Relaxed structures from a DFT study of Cr on W's site beside a vacancy of S in free-standing monolayer 2H-WS2

They can include metastable forms and reference structures, such as a clean host or a free molecule. Learned potentials proposed many of the starting structures, and made any amorphous part.

A slab (CrS71W35, charge +1, net moment 3 μB), relaxed in HSE06:
107
Lattice="18.9535 0 0 -9.4768 16.4142 0 0 0 19" pbc="T T F"
S 3.164 1.848 7.945
S 15.796 1.826 7.941
S -1.604 4.615 7.917
S 1.611 4.583 7.933
S -7.837 15.447 7.873
S 7.84 15.451 7.897
S 6.323 1.837 7.985
S 9.475 1.831 7.999
S 12.631 1.836 7.981
S 4.749 4.567 7.996
S 7.899 4.564 8.007
S 11.054 4.564 8.006
S 14.206 4.567 7.99
S -3.168 7.307 7.992
S 0.003 7.313 7.979
S 3.168 7.3 7.993
S 6.322 7.293 8.006
S 9.477 7.289 8.008
S 12.632 7.295 8.003
S -4.736 10.024 7.995
S -1.58 10.035 7.99
S 1.58 10.034 7.99
S 4.734 10.019 7.995
S 7.894 10.014 7.995
S 11.06 10.014 7.995
S -6.299 12.737 7.968
S 6.299 12.733 7.967
S 9.479 12.731 7.954
S -3.151 12.761 7.984
S -0.002 12.766 7.989
S 3.147 12.757 7.983
S -4.712 15.496 7.961
S -1.575 15.506 7.988
S 1.569 15.504 7.988
S 4.698 15.484 7.953
S -0.004 1.736 8.125
Cr 9.517 16.169 9.328
W -1.568 2.848 9.437
W 3.159 0.004 9.479
W 6.316 0.008 9.537
W 12.635 0.008 9.534
W 4.731 2.737 9.538
W 14.231 2.733 9.529
W 1.574 2.806 9.465
W -3.155 5.474 9.544
W 0.003 5.461 9.512
W -1.581 8.211 9.545
W 1.584 8.209 9.546
W -6.315 10.937 9.549
W -0.001 10.943 9.55
W 6.313 10.933 9.549
W 9.477 10.937 9.543
W -4.738 13.677 9.53
W -1.58 13.681 9.547
W 1.577 13.678 9.546
W 4.734 13.672 9.529
W 7.892 13.666 9.496
W 11.061 13.666 9.496
W 6.295 16.388 9.48
W 9.474 0.004 9.552
W 7.894 2.738 9.559
W 11.061 2.735 9.557
W 3.154 5.474 9.55
W 6.318 5.473 9.565
W 9.478 5.47 9.569
W 12.639 5.474 9.561
W -4.74 8.207 9.56
W 4.738 8.204 9.561
W 7.898 8.204 9.565
W 11.056 8.203 9.564
W -3.159 10.943 9.551
W 3.158 10.941 9.551
S 3.073 1.83 11.05
S 15.904 1.829 11.028
S -7.94 15.563 10.992
S 7.936 15.564 10.97
S 6.3 1.821 11.107
S 9.478 1.822 11.116
S 12.66 1.823 11.101
S -1.542 4.548 11.088
S 1.547 4.54 11.088
S 14.229 4.547 11.103
S 4.728 4.551 11.108
S 7.895 4.556 11.125
S 11.063 4.555 11.122
S -3.152 7.293 11.109
S 0.002 7.28 11.088
S 3.152 7.292 11.114
S 6.316 7.296 11.125
S 9.478 7.294 11.127
S 12.639 7.295 11.124
S -4.737 10.035 11.114
S -1.579 10.03 11.109
S 1.578 10.03 11.109
S 4.736 10.033 11.115
S 7.898 10.037 11.113
S 11.055 10.037 11.112
S -6.328 12.781 11.086
S -3.166 12.775 11.102
S -0.001 12.769 11.107
S 3.162 12.771 11.103
S 6.327 12.777 11.086
S 9.48 12.785 11.072
S -4.762 15.515 11.071
S -1.588 15.507 11.104
S 1.585 15.506 11.102
S 4.745 15.505 11.075

A slab (CrS71W35, charge +1, net moment 5 μB), relaxed in HSE06:
107
Lattice="18.9535 0 0 -9.4768 16.4142 0 0 0 19" pbc="T T F"
S 3.173 1.82 7.937
S 15.782 1.819 7.937
S -1.606 4.615 7.93
S 1.606 4.614 7.93
S -7.803 15.441 7.879
S 7.803 15.44 7.88
S -4.684 15.479 7.947
S 4.683 15.479 7.947
S 6.327 1.837 7.974
S 9.477 1.83 7.987
S 12.626 1.836 7.974
S 4.747 4.572 7.984
S 7.9 4.566 7.996
S 11.054 4.566 7.996
S 14.206 4.572 7.984
S -3.167 7.309 7.993
S 0 7.315 7.987
S 3.167 7.308 7.993
S 6.32 7.297 7.999
S 9.477 7.292 8
S 12.633 7.297 7.999
S -4.733 10.021 7.992
S -1.578 10.032 7.992
S 1.578 10.032 7.992
S 4.732 10.021 7.992
S 7.893 10.015 7.991
S 11.06 10.016 7.991
S -6.294 12.729 7.965
S 6.293 12.729 7.965
S 9.477 12.732 7.951
S -3.144 12.753 7.981
S 0 12.761 7.987
S 3.143 12.752 7.981
S -1.567 15.5 7.98
S 1.566 15.5 7.98
S 0 1.731 8.161
Cr 9.477 16.105 9.317
W 6.327 0.006 9.528
W 9.477 0.005 9.543
W 12.627 0.006 9.528
W 4.731 2.738 9.524
W 7.897 2.737 9.547
W 11.056 2.737 9.547
W 14.223 2.737 9.523
W -1.595 2.839 9.452
W 1.596 2.838 9.452
W -3.16 5.48 9.546
W 0 5.471 9.525
W 3.16 5.48 9.546
W -6.311 10.932 9.546
W 6.311 10.932 9.546
W 9.477 10.938 9.539
W -7.887 13.66 9.493
W -4.728 13.671 9.526
W -1.576 13.677 9.544
W 1.575 13.677 9.544
W 4.727 13.671 9.526
W 7.886 13.658 9.493
W -6.266 16.392 9.476
W 6.266 16.391 9.476
W 6.317 5.474 9.555
W 9.477 5.472 9.559
W 12.637 5.474 9.555
W -1.582 8.212 9.551
W 1.581 8.211 9.551
W 4.74 8.208 9.558
W 7.899 8.204 9.559
W 11.055 8.204 9.559
W 14.213 8.208 9.558
W -3.157 10.939 9.551
W 0 10.943 9.552
W 3.157 10.939 9.551
S 3.086 1.82 11.033
S 15.869 1.82 11.032
S -7.907 15.559 10.977
S 7.907 15.558 10.977
S 6.303 1.825 11.092
S 9.477 1.824 11.107
S 12.651 1.825 11.092
S 14.222 4.55 11.099
S -1.559 4.552 11.093
S 1.559 4.552 11.093
S 4.732 4.55 11.099
S 7.895 4.556 11.113
S 11.059 4.556 11.113
S -3.158 7.296 11.112
S 0 7.289 11.098
S 3.157 7.296 11.113
S 6.318 7.294 11.119
S 9.477 7.294 11.121
S 12.635 7.294 11.119
S -4.737 10.033 11.115
S -1.579 10.032 11.112
S 1.578 10.032 11.112
S 4.737 10.033 11.115
S 7.899 10.036 11.108
S 11.054 10.036 11.108
S -6.323 12.775 11.083
S -3.16 12.77 11.101
S 0 12.77 11.108
S 3.159 12.769 11.101
S 6.322 12.774 11.083
S 9.477 12.786 11.069
S -4.73 15.502 11.074
S -1.581 15.507 11.098
S 1.581 15.507 11.098
S 4.729 15.501 11.073

A slab (CrS71W35), relaxed in HSE06:
107
Lattice="18.9535 0 0 -9.4768 16.4142 0 0 0 19" pbc="T T F"
S 3.148 1.842 7.923
S 15.805 1.842 7.923
S -1.595 4.556 7.915
S 1.595 4.556 7.915
S -6.31 12.759 7.949
S 6.31 12.759 7.949
S 9.477 12.758 7.942
S -7.898 15.494 7.903
S 7.898 15.495 7.903
S 0 1.761 7.956
S 6.314 1.832 7.971
S 9.477 1.83 7.981
S 12.639 1.832 7.971
S 4.74 4.561 7.97
S 7.897 4.561 7.983
S 11.056 4.561 7.983
S 14.213 4.561 7.97
S -3.164 7.293 7.965
S 0 7.3 7.952
S 3.163 7.293 7.965
S 6.319 7.293 7.978
S 9.477 7.292 7.982
S 12.635 7.293 7.978
S -4.738 10.028 7.97
S -1.58 10.032 7.965
S 1.58 10.032 7.965
S 4.738 10.028 7.97
S 7.896 10.025 7.969
S 11.058 10.025 7.969
S -3.156 12.766 7.964
S 0 12.77 7.969
S 3.155 12.766 7.964
S -4.734 15.504 7.952
S -1.578 15.508 7.971
S 1.578 15.508 7.971
S 4.734 15.504 7.952
W -1.545 2.751 9.444
W 1.545 2.752 9.444
Cr 9.477 16.339 9.358
W 3.136 0.01 9.481
W 6.31 0.005 9.522
W 9.477 0.002 9.533
W 12.644 0.005 9.522
W 15.818 0.01 9.48
W 4.717 2.735 9.52
W 7.891 2.736 9.538
W 11.063 2.736 9.538
W 14.237 2.735 9.52
W 0 5.448 9.484
W -3.149 5.463 9.518
W 3.148 5.463 9.518
W 6.313 5.471 9.537
W 9.477 5.471 9.542
W 12.641 5.47 9.537
W -4.736 8.205 9.53
W -1.58 8.203 9.517
W 1.579 8.203 9.518
W 4.736 8.205 9.53
W 7.896 8.208 9.535
W 11.057 8.208 9.535
W -6.319 10.947 9.523
W -3.159 10.944 9.525
W 0 10.942 9.524
W 3.159 10.944 9.525
W 6.319 10.947 9.523
W 9.477 10.948 9.518
W -7.899 13.689 9.485
W -4.744 13.681 9.512
W -1.582 13.681 9.526
W 1.581 13.681 9.526
W 4.744 13.681 9.512
W 7.899 13.689 9.485
S 3.07 1.823 11.034
S 15.883 1.823 11.034
S -1.54 4.514 11.049
S 1.539 4.514 11.049
S -7.974 15.578 10.978
S 7.974 15.578 10.978
S 6.294 1.822 11.084
S 9.477 1.823 11.093
S 12.659 1.822 11.084
S 4.721 4.553 11.083
S 7.891 4.558 11.097
S 11.062 4.558 11.097
S 14.233 4.553 11.083
S -3.148 7.285 11.08
S 0 7.27 11.061
S 3.148 7.285 11.08
S 6.313 7.297 11.093
S 9.477 7.3 11.096
S 12.641 7.297 11.093
S -4.739 10.036 11.084
S -1.579 10.026 11.079
S 1.578 10.026 11.079
S 4.739 10.036 11.084
S 7.899 10.043 11.084
S 11.054 10.043 11.084
S -6.333 12.788 11.067
S -3.167 12.772 11.079
S 0 12.767 11.082
S 3.167 12.772 11.079
S 6.333 12.788 11.067
S 9.477 12.794 11.054
S -4.77 15.514 11.059
S -1.589 15.505 11.084
S 1.588 15.505 11.084
S 4.77 15.514 11.059

A slab (CrS71W35, net moment 2 μB), relaxed in HSE06:
107
Lattice="18.9535 0 0 -9.4768 16.4142 0 0 0 19" pbc="T T F"
S 3.165 1.844 7.93
S 15.788 1.844 7.93
S -1.606 4.576 7.921
S 1.606 4.576 7.921
S -7.857 15.454 7.883
S 7.857 15.454 7.883
S 6.321 1.835 7.978
S 9.476 1.832 7.994
S 12.632 1.836 7.978
S 4.747 4.567 7.986
S 7.899 4.564 8.001
S 11.054 4.564 8.001
S 14.206 4.567 7.986
S -3.166 7.297 7.981
S 0 7.307 7.964
S 3.166 7.298 7.981
S 6.32 7.294 7.997
S 9.476 7.291 8.002
S 12.633 7.294 7.997
S -4.736 10.022 7.986
S -1.58 10.033 7.978
S 1.58 10.033 7.978
S 4.735 10.022 7.986
S 7.895 10.018 7.987
S 11.058 10.019 7.987
S -6.299 12.74 7.957
S 6.299 12.74 7.957
S 9.476 12.743 7.953
S -3.151 12.762 7.974
S 0 12.768 7.98
S 3.151 12.762 7.974
S -4.718 15.498 7.952
S -1.574 15.506 7.979
S 1.573 15.507 7.979
S 4.717 15.498 7.952
S 0 1.722 8.097
Cr 9.477 16.199 9.334
W -1.562 2.789 9.443
W 1.561 2.789 9.443
W 3.155 0.011 9.471
W 6.315 0.006 9.528
W 9.476 0.002 9.543
W 12.637 0.006 9.528
W 15.798 0.011 9.471
W 4.726 2.737 9.527
W 14.227 2.737 9.527
W -3.15 5.47 9.536
W 0 5.456 9.496
W 3.149 5.47 9.536
W -4.736 8.204 9.55
W -1.581 8.205 9.532
W 1.58 8.205 9.532
W 4.736 8.204 9.55
W -6.315 10.94 9.539
W -3.157 10.942 9.539
W 0 10.942 9.537
W 3.156 10.943 9.539
W 6.314 10.94 9.539
W 9.476 10.942 9.534
W -7.884 13.673 9.489
W -4.739 13.677 9.519
W -1.58 13.681 9.536
W 1.579 13.681 9.536
W 4.738 13.677 9.519
W 7.884 13.673 9.489
W 7.892 2.737 9.552
W 11.061 2.737 9.552
W 6.315 5.473 9.555
W 9.476 5.471 9.562
W 12.638 5.473 9.555
W 7.896 8.206 9.556
W 11.057 8.206 9.556
S 3.067 1.831 11.038
S 15.886 1.831 11.039
S -7.948 15.564 10.976
S 7.948 15.565 10.976
S 6.295 1.82 11.096
S 9.476 1.822 11.107
S 12.658 1.82 11.096
S -1.538 4.527 11.069
S 1.537 4.527 11.069
S 4.723 4.55 11.097
S 7.891 4.556 11.116
S 11.061 4.556 11.116
S 14.23 4.55 11.098
S -3.148 7.288 11.099
S 0 7.273 11.073
S 3.147 7.288 11.099
S 6.312 7.297 11.114
S 9.476 7.298 11.117
S 12.641 7.297 11.114
S -4.735 10.035 11.102
S -1.577 10.027 11.094
S 1.577 10.027 11.094
S 4.735 10.035 11.102
S 7.898 10.042 11.102
S 11.055 10.042 11.102
S -6.325 12.782 11.079
S -3.165 12.773 11.09
S 0 12.768 11.094
S 3.165 12.773 11.09
S 6.325 12.782 11.079
S 9.477 12.795 11.06
S -4.766 15.516 11.059
S -1.588 15.505 11.094
S 1.588 15.505 11.094
S 4.765 15.516 11.06

A slab (CrS71W35, net moment 4 μB), relaxed in HSE06:
107
Lattice="18.9535 0 0 -9.4768 16.4142 0 0 0 19" pbc="T T F"
S 3.174 1.837 7.943
S 15.773 1.828 7.946
S -1.607 4.605 7.936
S 1.601 4.577 7.944
S -7.808 15.43 7.868
S 7.835 15.463 7.913
S 6.324 1.835 7.988
S 9.473 1.831 8.003
S 12.624 1.837 7.989
S 4.746 4.569 7.998
S 7.898 4.566 8.011
S 11.052 4.566 8.012
S 14.204 4.575 7.997
S -3.166 7.305 8.003
S 0.003 7.308 7.99
S 3.165 7.3 7.999
S 6.319 7.296 8.011
S 9.475 7.294 8.015
S 12.633 7.297 8.012
S -4.731 10.021 8.003
S -1.576 10.031 8
S 1.58 10.031 7.999
S 4.736 10.023 8.003
S 7.894 10.02 8.004
S 11.06 10.018 8.004
S -6.288 12.729 7.972
S 6.304 12.741 7.979
S 9.48 12.741 7.968
S -3.144 12.756 7.991
S 0.002 12.763 7.997
S 3.149 12.756 7.992
S -4.703 15.491 7.963
S -1.571 15.501 7.991
S 1.567 15.502 7.993
S 4.692 15.483 7.958
S -0.015 1.705 8.157
Cr 9.55 16.121 9.339
W 3.179 0.009 9.482
W 6.323 0.003 9.54
W 12.629 0.005 9.54
W 4.73 2.736 9.537
W 14.219 2.742 9.536
W -1.593 2.829 9.454
W 1.579 2.781 9.465
W 0.006 5.461 9.525
W -7.873 13.657 9.503
W -4.73 13.673 9.535
W 4.733 13.676 9.538
W 7.892 13.676 9.511
W 6.271 16.404 9.489
W 9.474 0.003 9.556
W 7.892 2.738 9.562
W 11.054 2.737 9.562
W -3.158 5.478 9.556
W 3.15 5.472 9.552
W 6.316 5.474 9.567
W 9.474 5.473 9.573
W 12.636 5.475 9.568
W -4.737 8.207 9.569
W -1.578 8.207 9.557
W 1.583 8.207 9.554
W 4.736 8.205 9.567
W 7.896 8.207 9.571
W 11.055 8.206 9.571
W -6.309 10.934 9.556
W -3.153 10.94 9.559
W 0.002 10.942 9.559
W 3.158 10.94 9.559
W 6.313 10.939 9.558
W 9.478 10.942 9.551
W -1.576 13.678 9.553
W 1.578 13.678 9.553
S 15.867 1.824 11.041
S -7.915 15.542 11.002
S 7.922 15.583 10.989
S 3.084 1.826 11.057
S 6.298 1.821 11.106
S 9.473 1.823 11.119
S 12.65 1.825 11.105
S -1.548 4.544 11.097
S 1.552 4.523 11.091
S 4.725 4.549 11.108
S 7.891 4.557 11.127
S 11.057 4.557 11.127
S 14.224 4.553 11.113
S -3.152 7.293 11.12
S 0.004 7.277 11.1
S 3.151 7.286 11.119
S 6.314 7.295 11.129
S 9.475 7.297 11.132
S 12.637 7.296 11.13
S -4.733 10.034 11.123
S -1.575 10.029 11.118
S 1.58 10.028 11.117
S 4.737 10.033 11.122
S 7.898 10.041 11.119
S 11.056 10.04 11.119
S -6.315 12.774 11.095
S -3.16 12.772 11.109
S 0.001 12.768 11.114
S 3.162 12.77 11.109
S 6.328 12.783 11.096
S 9.486 12.793 11.079
S -4.752 15.513 11.075
S -1.586 15.505 11.109
S 1.581 15.506 11.108
S 4.737 15.506 11.086

A slab (CrS71W35, charge -1, net moment 1 μB), relaxed in r2SCAN+rVV10:
107
Lattice="19.0199 0 0 -9.5099 16.4717 0 0 0 19" pbc="T T F"
S -0.001 1.729 7.894
S 3.15 1.847 7.919
S 15.868 1.847 7.918
S -1.592 4.558 7.904
S 1.592 4.558 7.904
S 0 7.332 7.936
S -6.333 12.804 7.944
S 6.332 12.804 7.944
S 9.51 12.801 7.934
S -7.933 15.551 7.889
S -4.751 15.559 7.944
S 4.75 15.559 7.943
S 7.933 15.55 7.889
S 6.334 1.837 7.972
S 9.509 1.836 7.989
S 12.685 1.837 7.971
S 4.756 4.573 7.969
S 7.924 4.573 7.991
S 11.095 4.574 7.99
S 14.263 4.573 7.968
S -3.173 7.313 7.961
S 3.172 7.312 7.961
S 6.339 7.315 7.982
S 9.51 7.314 7.988
S 12.68 7.315 7.981
S -4.755 10.06 7.97
S -1.587 10.07 7.962
S 1.586 10.07 7.961
S 4.754 10.06 7.97
S 7.923 10.058 7.97
S 11.097 10.058 7.971
S -3.167 12.812 7.964
S 0 12.816 7.969
S 3.166 12.812 7.963
S -1.584 15.563 7.974
S 1.583 15.563 7.973
Cr 9.509 16.408 9.332
W -1.488 2.738 9.427
W 1.486 2.739 9.427
W 3.144 0.019 9.469
W 6.327 0.003 9.526
W 9.51 0.001 9.542
W 12.692 0.003 9.525
W 15.875 0.018 9.468
W 4.725 2.743 9.516
W 7.914 2.742 9.549
W 11.105 2.742 9.548
W 14.294 2.743 9.516
W -3.151 5.471 9.513
W 0 5.473 9.469
W 3.15 5.471 9.514
W 6.33 5.487 9.544
W 12.689 5.487 9.544
W -4.748 8.23 9.534
W -1.583 8.23 9.514
W 1.582 8.23 9.514
W 4.747 8.23 9.535
W 7.922 8.236 9.544
W 11.097 8.236 9.544
W -6.341 10.987 9.526
W -3.17 10.982 9.527
W 0 10.981 9.525
W 3.17 10.982 9.527
W 6.34 10.987 9.525
W 9.51 10.988 9.52
W -7.929 13.745 9.478
W -4.763 13.732 9.513
W -1.588 13.729 9.531
W 1.587 13.729 9.531
W 4.763 13.732 9.512
W 7.928 13.744 9.478
W 9.51 5.487 9.554
S 3.045 1.836 11.028
S 15.974 1.835 11.027
S -1.518 4.508 11.043
S 1.517 4.507 11.044
S -8.024 15.655 10.953
S 8.023 15.653 10.953
S 6.302 1.826 11.095
S 9.51 1.828 11.107
S 12.716 1.826 11.093
S 4.724 4.561 11.089
S 7.914 4.572 11.111
S 11.105 4.572 11.111
S 14.295 4.561 11.088
S -3.151 7.299 11.083
S -0.001 7.291 11.058
S 3.149 7.298 11.083
S 6.329 7.321 11.104
S 9.51 7.325 11.109
S 12.69 7.32 11.103
S -4.755 10.069 11.091
S -1.584 10.058 11.084
S 1.583 10.058 11.083
S 4.754 10.07 11.091
S 7.926 10.081 11.092
S 11.093 10.081 11.092
S -6.362 12.841 11.07
S -3.182 12.818 11.085
S 0 12.81 11.091
S 3.182 12.818 11.085
S 6.36 12.841 11.069
S 9.509 12.847 11.054
S -4.799 15.573 11.062
S -1.599 15.558 11.095
S 1.598 15.559 11.094
S 4.798 15.572 11.061

A slab (CrS71W35, charge -1, net moment 3 μB), relaxed in r2SCAN+rVV10:
107
Lattice="19.0199 0 0 -9.5099 16.4717 0 0 0 19" pbc="T T F"
S 3.202 1.839 7.907
S 15.818 1.839 7.908
S -1.603 4.585 7.921
S 1.603 4.585 7.921
S -7.889 15.519 7.885
S -4.732 15.548 7.942
S 4.731 15.548 7.943
S 7.888 15.518 7.885
S 6.35 1.838 7.965
S 9.51 1.835 7.981
S 12.669 1.838 7.966
S 4.764 4.585 7.974
S 7.928 4.582 7.988
S 11.092 4.581 7.988
S 14.255 4.585 7.974
S -3.174 7.321 7.976
S 0 7.32 7.967
S 3.173 7.321 7.976
S 6.342 7.324 7.989
S 9.51 7.324 7.994
S 12.678 7.324 7.989
S -4.752 10.059 7.982
S -1.584 10.062 7.977
S 1.584 10.062 7.976
S 4.751 10.059 7.982
S 7.923 10.064 7.983
S 11.096 10.063 7.983
S -6.323 12.792 7.954
S -3.161 12.802 7.97
S 0 12.806 7.975
S 3.161 12.802 7.97
S 6.323 12.792 7.955
S 9.51 12.804 7.957
S -1.578 15.554 7.969
S 1.577 15.554 7.969
S 0 1.706 8.109
Cr 9.509 16.251 9.348
W 1.608 2.764 9.435
W 17.412 2.764 9.435
W 3.183 0.023 9.469
W 6.342 0 9.521
W 9.51 -0.001 9.537
W 12.677 0 9.522
W 15.837 0.023 9.47
W 4.75 2.744 9.516
W 7.923 2.746 9.543
W 11.097 2.746 9.543
W 14.269 2.744 9.517
W -3.159 5.485 9.53
W 0 5.465 9.506
W 3.159 5.485 9.53
W 6.339 5.493 9.547
W 12.68 5.493 9.548
W -4.751 8.233 9.548
W -1.584 8.229 9.535
W 1.584 8.229 9.535
W 4.75 8.233 9.547
W -6.336 10.983 9.539
W -3.166 10.978 9.54
W 0 10.976 9.539
W 3.165 10.978 9.54
W 6.335 10.983 9.54
W 9.51 10.99 9.536
W -7.905 13.736 9.495
W -4.752 13.724 9.519
W -1.584 13.725 9.534
W 1.583 13.725 9.534
W 4.751 13.724 9.52
W 7.904 13.736 9.495
W 9.51 5.492 9.554
W 7.923 8.241 9.552
W 11.096 8.241 9.553
S 3.106 1.834 11.048
S 15.914 1.833 11.049
S -7.971 15.632 10.985
S 7.971 15.631 10.985
S 6.324 1.826 11.091
S 9.51 1.827 11.103
S 12.696 1.826 11.091
S -1.556 4.519 11.068
S 1.556 4.519 11.067
S 4.742 4.565 11.091
S 7.92 4.573 11.111
S 11.099 4.573 11.111
S 14.278 4.565 11.092
S -3.16 7.306 11.102
S 0 7.29 11.082
S 3.159 7.306 11.102
S 6.335 7.322 11.112
S 9.51 7.326 11.115
S 12.684 7.322 11.113
S -4.752 10.069 11.105
S -1.583 10.058 11.101
S 1.582 10.058 11.101
S 4.751 10.069 11.105
S 7.926 10.081 11.105
S 11.094 10.082 11.105
S -6.345 12.832 11.086
S -3.173 12.816 11.094
S 0 12.811 11.098
S 3.173 12.816 11.094
S 6.344 12.832 11.086
S 9.51 12.852 11.065
S -4.775 15.57 11.062
S -1.592 15.558 11.094
S 1.591 15.557 11.094
S 4.775 15.569 11.063

A slab (CrS71W35, charge -1, net moment 1 μB), relaxed in HSE06:
107
Lattice="18.9535 0 0 -9.4768 16.4142 0 0 0 19" pbc="T T F"
S 0 1.732 7.903
S 3.141 1.843 7.929
S 15.812 1.842 7.929
S -1.59 4.55 7.909
S 1.59 4.551 7.909
S 0 7.313 7.94
S 9.477 12.756 7.942
S -7.89 15.49 7.893
S 7.89 15.49 7.893
S 6.313 1.832 7.977
S 9.477 1.831 7.993
S 12.64 1.832 7.977
S 4.741 4.56 7.975
S 7.897 4.56 7.995
S 11.056 4.56 7.995
S 14.213 4.559 7.975
S -3.163 7.29 7.967
S 3.162 7.29 7.967
S 6.318 7.291 7.987
S 9.476 7.29 7.993
S 12.635 7.291 7.987
S -4.737 10.026 7.976
S -1.581 10.037 7.967
S 1.581 10.037 7.967
S 4.737 10.026 7.976
S 7.895 10.023 7.977
S 11.058 10.023 7.977
S -6.307 12.757 7.951
S -3.155 12.769 7.97
S 0 12.773 7.974
S 3.155 12.769 7.97
S 6.307 12.757 7.952
S -4.729 15.505 7.951
S -1.577 15.51 7.979
S 1.577 15.51 7.979
S 4.729 15.505 7.951
Cr 9.477 16.333 9.335
W -1.486 2.744 9.428
W 1.485 2.745 9.427
W 3.141 0.017 9.474
W 6.308 0.005 9.527
W 9.477 0.003 9.542
W 12.645 0.005 9.527
W 15.813 0.016 9.474
W 4.711 2.737 9.518
W 7.887 2.735 9.549
W 11.066 2.735 9.549
W 14.242 2.736 9.519
W -3.141 5.456 9.516
W 0 5.461 9.469
W 3.141 5.456 9.516
W 6.309 5.47 9.545
W 12.644 5.47 9.545
W -4.732 8.203 9.536
W -1.578 8.204 9.515
W 1.577 8.204 9.515
W 4.731 8.203 9.536
W 7.895 8.208 9.545
W 11.058 8.208 9.545
W -6.317 10.947 9.528
W -3.159 10.945 9.529
W 0 10.944 9.526
W 3.158 10.945 9.529
W 6.317 10.947 9.528
W 9.477 10.949 9.523
W -7.898 13.691 9.482
W -4.744 13.684 9.515
W -1.581 13.683 9.532
W 1.581 13.683 9.532
W 4.744 13.684 9.515
W 7.897 13.691 9.482
W 9.477 5.47 9.554
S 3.036 1.835 11.024
S 15.918 1.834 11.024
S -1.512 4.501 11.043
S 1.511 4.501 11.043
S -7.98 15.589 10.961
S 7.98 15.589 10.961
S 6.283 1.822 11.091
S 9.477 1.824 11.103
S 12.671 1.822 11.091
S 4.709 4.548 11.086
S 14.244 4.548 11.086
S 7.887 4.558 11.107
S 11.066 4.558 11.107
S -3.14 7.276 11.08
S 0 7.27 11.054
S 3.139 7.277 11.08
S 6.308 7.296 11.1
S 9.477 7.3 11.105
S 12.645 7.296 11.1
S -4.737 10.035 11.088
S -1.578 10.025 11.08
S 1.577 10.025 11.08
S 4.736 10.035 11.088
S 7.898 10.045 11.089
S 11.055 10.045 11.089
S -6.335 12.792 11.068
S -3.169 12.774 11.083
S 0 12.767 11.087
S 3.169 12.774 11.083
S 6.335 12.792 11.068
S 9.477 12.801 11.052
S -4.776 15.518 11.061
S -1.591 15.506 11.091
S 1.591 15.506 11.091
S 4.775 15.518 11.061

A slab (CrS71W35, charge -1, net moment 3 μB), relaxed in HSE06:
107
Lattice="18.9535 0 0 -9.4768 16.4142 0 0 0 19" pbc="T T F"
S 3.194 1.836 7.915
S 15.759 1.836 7.916
S -1.603 4.571 7.929
S 1.602 4.572 7.928
S -7.84 15.456 7.884
S -4.706 15.492 7.947
S 4.706 15.493 7.949
S 7.84 15.457 7.886
S 6.33 1.835 7.971
S 9.477 1.831 7.988
S 12.623 1.835 7.973
S 4.75 4.573 7.981
S 7.901 4.569 7.996
S 11.053 4.569 7.997
S 14.204 4.573 7.982
S -3.163 7.297 7.985
S 0 7.296 7.974
S 3.163 7.298 7.984
S 6.32 7.301 7.997
S 9.477 7.3 8.003
S 12.633 7.301 7.998
S -4.734 10.024 7.991
S -1.578 10.027 7.985
S 1.578 10.027 7.985
S 4.733 10.024 7.991
S 7.895 10.029 7.992
S 11.058 10.029 7.992
S -6.296 12.743 7.962
S 6.295 12.744 7.963
S -3.147 12.757 7.977
S 0 12.761 7.982
S 3.147 12.757 7.978
S 9.476 12.76 7.967
S -1.569 15.501 7.975
S 1.57 15.501 7.976
S -0.001 1.694 8.121
Cr 9.477 16.161 9.347
W 1.598 2.76 9.434
W 17.355 2.76 9.436
W 3.185 0.026 9.468
W 6.324 0.002 9.523
W 9.477 0.001 9.54
W 12.629 0.002 9.524
W 15.768 0.026 9.469
W 4.736 2.74 9.518
W 7.896 2.739 9.545
W 11.057 2.739 9.546
W 14.217 2.74 9.52
W 0 5.448 9.509
W -3.15 5.469 9.535
W 3.15 5.469 9.534
W -1.579 8.201 9.539
W 1.578 8.201 9.539
W -6.311 10.943 9.544
W -3.154 10.94 9.544
W 0 10.938 9.543
W 3.153 10.94 9.544
W 6.311 10.943 9.544
W 9.477 10.952 9.54
W -7.871 13.682 9.498
W -4.731 13.676 9.522
W -1.577 13.678 9.537
W 1.576 13.678 9.538
W 4.731 13.676 9.523
W 7.871 13.682 9.499
W 6.318 5.477 9.551
W 9.477 5.476 9.558
W 12.635 5.477 9.552
W -4.734 8.205 9.553
W 4.734 8.205 9.552
W 7.896 8.213 9.557
W 11.057 8.213 9.558
S 3.1 1.83 11.043
S 15.854 1.83 11.045
S -7.924 15.571 10.986
S 7.925 15.572 10.987
S 6.303 1.822 11.087
S 9.476 1.823 11.102
S 12.65 1.822 11.089
S -1.551 4.507 11.066
S 1.551 4.507 11.065
S 4.727 4.552 11.09
S 7.893 4.559 11.11
S 11.06 4.559 11.111
S 14.226 4.552 11.092
S -3.148 7.282 11.103
S 0 7.265 11.081
S 3.148 7.282 11.102
S 6.313 7.298 11.113
S 9.476 7.302 11.116
S 12.64 7.298 11.114
S -4.733 10.034 11.106
S -1.576 10.023 11.101
S 1.576 10.023 11.101
S 4.733 10.034 11.106
S 7.898 10.048 11.106
S 11.055 10.048 11.106
S -6.317 12.785 11.085
S -3.16 12.772 11.093
S 0 12.767 11.098
S 3.16 12.772 11.094
S 6.317 12.785 11.086
S 9.477 12.809 11.063
S -4.752 15.517 11.06
S -1.584 15.505 11.092
S 1.584 15.505 11.093
S 4.752 15.517 11.061
